Relaxed structures from a DFT study of N on O's site next to S on O's site in HfO2 (P21/c); on the O site with 3 Hf at 2.04 to 2.14 Å

They can include metastable forms, forms that only their symmetry keeps from distorting, and reference structures, such as a clean host or a free molecule. Many lattices were held, and may come from another functional. Learned potentials proposed many of the starting structures, and made any amorphous part.

A supercell with the defect (48 Hf, 1 N, 94 O and 1 S atoms, charge +1), relaxed in r2SCAN:
144
Lattice="-4.2489 10.3633 -5.2169 4.2489 10.3633 5.2169 11.0918 -5.1816 -5.2374" pbc="T T T"
Hf 7.69 5.335 -8.938
O 6.146 6.501 -7.942
O 6.637 3.837 -7.715
O 6.656 9.023 -7.731
O 8.448 0.903 -7.058
O 8.49 6.068 -7.082
O 8.488 11.238 -7.053
O 3.363 6.007 -7.021
Hf 5.085 4.948 -6.739
Hf 5.091 10.142 -6.746
Hf 7.288 2.398 -6.31
Hf 2.229 7.5 -6.305
Hf 7.306 7.545 -6.329
O -1.044 8.449 -6.125
O 3.935 8.613 -6.052
O 9.013 -1.699 -6.039
O 3.91 3.428 -6.017
O 9.01 3.49 -6.022
O 9.017 8.65 -6.039
O 10.855 6.435 -5.352
O 10.841 11.591 -5.357
O 10.729 -3.882 -5.338
O 5.732 1.268 -5.334
O 10.84 1.275 -5.35
O 0.652 6.399 -5.321
O 5.739 6.431 -5.34
O 0.715 11.61 -5.335
O 5.724 11.62 -5.343
O 6.218 3.924 -5.11
O 1.18 9.083 -5.104
O 6.232 9.106 -5.117
N -2.111 12.023 -4.528
O 8.057 1.731 -4.428
O 2.954 6.903 -4.412
O 8.058 6.883 -4.441
O 2.957 12.111 -4.4
O 8.032 12.06 -4.444
Hf 9.764 7.983 -4.151
Hf -0.404 13.206 -4.157
Hf 9.734 -2.392 -4.12
Hf 4.646 2.794 -4.125
Hf 9.776 2.828 -4.149
Hf -0.459 7.964 -4.145
Hf 4.674 7.982 -4.144
Hf 9.732 13.147 -4.144
Hf 4.673 13.169 -4.136
Hf 6.9 0.226 -3.732
Hf 11.976 0.237 -3.698
Hf 1.76 5.405 -3.705
Hf 6.875 5.392 -3.711
Hf 11.998 5.4 -3.715
Hf 1.785 10.594 -3.687
Hf 6.866 10.568 -3.701
Hf 11.949 10.579 -3.735
Hf 6.861 15.754 -3.71
O 3.488 4.335 -3.45
O 8.603 -0.843 -3.436
O 8.59 4.313 -3.415
O -1.665 9.418 -3.392
O 3.499 9.502 -3.439
O 8.576 9.47 -3.406
O 3.496 14.694 -3.443
O 8.579 14.664 -3.423
O 5.3 1.299 -2.714
O 10.412 1.342 -2.733
O 0.177 6.543 -2.722
O 5.31 6.505 -2.733
O 10.427 6.516 -2.737
O 0.203 11.718 -2.734
O 5.307 11.692 -2.726
O 10.388 11.692 -2.737
O 5.293 16.864 -2.725
O 5.879 -1.396 -2.538
O 5.792 3.83 -2.516
O 0.618 3.945 -2.528
O 10.916 3.855 -2.523
O 5.795 9.013 -2.502
O 10.9 9.032 -2.516
O 0.689 9.05 -2.512
O 0.684 14.226 -2.509
O 5.796 14.196 -2.501
O 7.606 0.85 -1.806
O 2.493 6.052 -1.807
O 7.625 6.061 -1.807
O 12.748 6.07 -1.825
O 2.508 11.232 -1.805
O 7.607 11.229 -1.793
O 2.473 16.35 -1.794
Hf 4.222 4.975 -1.554
Hf 4.472 -0.3 -1.488
Hf -0.96 5.031 -1.534
Hf 9.35 4.977 -1.536
Hf 4.216 10.142 -1.55
Hf -0.894 10.151 -1.54
Hf 9.333 10.152 -1.53
Hf -0.892 15.32 -1.528
Hf 4.225 15.323 -1.534
Hf 6.481 2.391 -1.099
Hf 11.543 2.375 -1.109
Hf 1.163 2.594 -1.071
Hf 6.444 7.546 -1.098
Hf 1.318 7.572 -1.1
Hf 11.55 7.566 -1.105
Hf 1.32 12.738 -1.093
Hf 6.433 12.738 -1.083
Hf 1.355 17.9 -1.093
O 3.045 3.431 -0.906
O 8.185 3.463 -0.822
O 13.247 3.474 -0.836
O 3.05 8.634 -0.817
O 8.127 8.681 -0.761
O 3.055 13.807 -0.82
S 2.29 0.507 -0.585
O 4.872 6.444 -0.123
O 9.958 6.463 -0.118
O 4.865 11.6 -0.127
O 5.367 3.939 0.08
O 10.485 3.936 0.092
O 0.204 3.964 0.124
O 0.257 9.112 0.106
O 5.353 9.104 0.094
O 10.462 9.121 0.093
O 0.243 14.272 0.103
O 5.362 14.267 0.11
O 0.17 19.396 0.126
O 2.063 6.91 0.805
O 7.166 6.946 0.834
O 12.258 6.923 0.812
O 2.087 12.079 0.8
O 2.062 17.261 0.796
O 7.151 12.082 0.893
Hf 3.774 7.974 1.081
Hf 8.892 8.003 1.092
Hf 3.777 13.192 1.07
Hf 5.954 10.521 1.432
Hf 6.018 5.401 1.517
O 2.598 4.283 1.772
O 2.657 9.519 1.806
O 2.578 14.683 1.789
O 7.717 9.589 1.912
O 4.44 6.534 2.493
O 4.582 11.745 2.502
O 4.978 9.061 2.731
Hf 3.365 10.148 3.724
